Relaxed structures: Fm-3m Pt(111) on I4/mcm Co2B(101)

7 cells of Pt(111) on 3 of Co2B(101), with [1-21] along [010]; the film is strained by +1.9% and +0.0% in the plane and −1.1% along its normal. The learned potential PET-MAD placed the film on the substrate, for up to three pairs of terminations. DFT then relaxed up to 6 Å on each side of the interface, with the rest of the substrate held and the rest of the film rigid, and the same atoms of each slab alone.

The interface (B21Co42Pt42), relaxed in r2SCAN+rVV10:
105
Lattice="-2.9654 3.9182 0 -6.2829 -7.8363 0 0 0 38.4" pbc="T T F"
Co -8.274 -4.219 7.58
Co -4.203 -4.219 7.58
Co -3.097 -0.301 7.58
B -7.237 -2.396 7.842
B -3.166 -2.396 7.842
B -2.06 1.522 7.842
Co -6.308 -5.812 8.104
Co -5.202 -1.894 8.104
Co -4.096 2.024 8.104
Co -6.308 -3.736 9.186
Co -5.202 0.182 9.186
Co -1.131 0.182 9.186
B -8.343 -3.233 9.448
B -4.272 -3.233 9.448
B -3.166 0.685 9.448
Co -4.341 -5.329 9.71
Co -3.236 -1.411 9.71
Co -2.13 2.508 9.71
Co -6.414 -5.893 10.792
Co -5.309 -1.975 10.792
Co -4.203 1.944 10.792
B -5.378 -4.07 11.053
B -4.272 -0.152 11.053
B -0.201 -0.152 11.053
Co -7.413 -3.568 11.315
Co -3.342 -3.568 11.315
Co -2.236 0.351 11.315
Co -4.448 -5.41 12.397
Co -3.342 -1.491 12.397
Co -2.236 2.427 12.397
B -6.484 -4.907 12.659
B -5.378 -0.989 12.659
B -1.307 -0.989 12.659
Co -6.553 -7.003 12.921
Co -5.447 -3.085 12.921
Co -4.341 0.834 12.921
Co -3.452 -3.654 14.007
Co -7.517 -3.649 14.006
Co -2.347 0.262 13.997
B -7.581 -5.752 14.255
B -6.478 -1.829 14.264
B -2.412 -1.832 14.257
Co -5.545 -5.25 14.532
Co -4.455 -1.32 14.532
Co -3.334 2.588 14.525
Co -6.632 -7.099 15.588
Co -5.56 -3.172 15.616
Co -4.432 0.751 15.61
B -7.61 -2.674 15.918
B -3.568 -2.654 15.873
B -2.403 1.261 15.862
Co -7.606 -4.79 16.134
Co -2.485 -0.847 16.131
Co -6.576 -0.831 16.153
Co -3.423 2.498 17.243
Co -4.61 -1.341 17.27
Co -5.654 -5.298 17.387
B -8.642 -3.535 17.355
B -4.574 -3.459 17.465
B -3.523 0.41 17.541
Co -2.588 -2.812 17.637
Co -1.512 0.834 17.65
Co -6.637 -3 17.707
Pt -5.911 -7.165 19.408
Pt -4.265 -2.699 19.489
Pt -1.869 -1.065 19.479
Pt -4.366 0.044 19.518
Pt -6.742 -1.437 19.604
Pt -6.366 -4.434 19.705
Pt -2.3 1.829 19.692
Pt -7.374 -3.03 21.848
Pt -2.527 -2.512 21.782
Pt -5.122 -1.376 21.837
Pt -6.985 -5.865 21.908
Pt -4.75 -4.144 21.899
Pt -2.907 0.278 21.865
Pt -3.306 3.135 21.856
Pt -5.373 -5.654 24.111
Pt -7.978 -4.525 24.101
Pt -5.752 -2.852 24.112
Pt -3.521 -1.2 24.083
Pt -6.109 -0.059 24.095
Pt -1.32 0.497 24.122
Pt -3.905 1.61 24.09
Pt -5.983 -7.158 26.327
Pt -6.357 -4.359 26.327
Pt -4.138 -2.68 26.327
Pt -6.73 -1.561 26.327
Pt -1.919 -1.001 26.327
Pt -4.511 0.119 26.327
Pt -2.292 1.798 26.327
Pt -6.967 -5.857 28.548
Pt -4.748 -4.178 28.548
Pt -7.34 -3.059 28.548
Pt -2.529 -2.499 28.548
Pt -5.121 -1.379 28.548
Pt -2.903 0.3 28.548
Pt -3.276 3.098 28.548
Pt -5.36 -5.673 30.808
Pt -7.952 -4.554 30.808
Pt -5.734 -2.874 30.808
Pt -3.515 -1.195 30.808
Pt -6.107 -0.076 30.808
Pt -1.296 0.484 30.808
Pt -3.888 1.603 30.808

The strained slab of Fm-3m Pt(111) alone (Pt42), relaxed in r2SCAN+rVV10:
42
Lattice="-2.9654 3.9182 0 -6.2829 -7.8363 0 0 0 25.6" pbc="T T F"
Pt -5.997 -7.127 7.246
Pt -6.369 -4.329 7.246
Pt -4.152 -2.648 7.246
Pt -6.744 -1.529 7.246
Pt -1.932 -0.97 7.246
Pt -4.525 0.149 7.246
Pt -2.307 1.83 7.246
Pt -6.971 -5.836 9.503
Pt -4.752 -4.157 9.503
Pt -7.344 -3.038 9.502
Pt -2.533 -2.478 9.502
Pt -5.125 -1.359 9.503
Pt -2.907 0.321 9.503
Pt -3.28 3.12 9.503
Pt -5.367 -5.665 11.711
Pt -7.959 -4.545 11.711
Pt -5.741 -2.866 11.711
Pt -3.522 -1.187 11.711
Pt -6.114 -0.067 11.711
Pt -1.303 0.493 11.711
Pt -3.895 1.612 11.711
Pt -5.979 -7.166 13.91
Pt -6.352 -4.368 13.91
Pt -4.133 -2.688 13.91
Pt -6.725 -1.569 13.91
Pt -1.915 -1.009 13.91
Pt -4.507 0.11 13.91
Pt -2.288 1.79 13.91
Pt -6.962 -5.866 16.131
Pt -4.743 -4.186 16.131
Pt -7.335 -3.067 16.131
Pt -2.525 -2.507 16.131
Pt -5.117 -1.388 16.131
Pt -2.898 0.292 16.131
Pt -3.271 3.09 16.131
Pt -5.356 -5.681 18.391
Pt -7.948 -4.562 18.391
Pt -5.729 -2.883 18.391
Pt -3.51 -1.203 18.391
Pt -6.102 -0.084 18.391
Pt -1.291 0.476 18.391
Pt -3.884 1.595 18.391
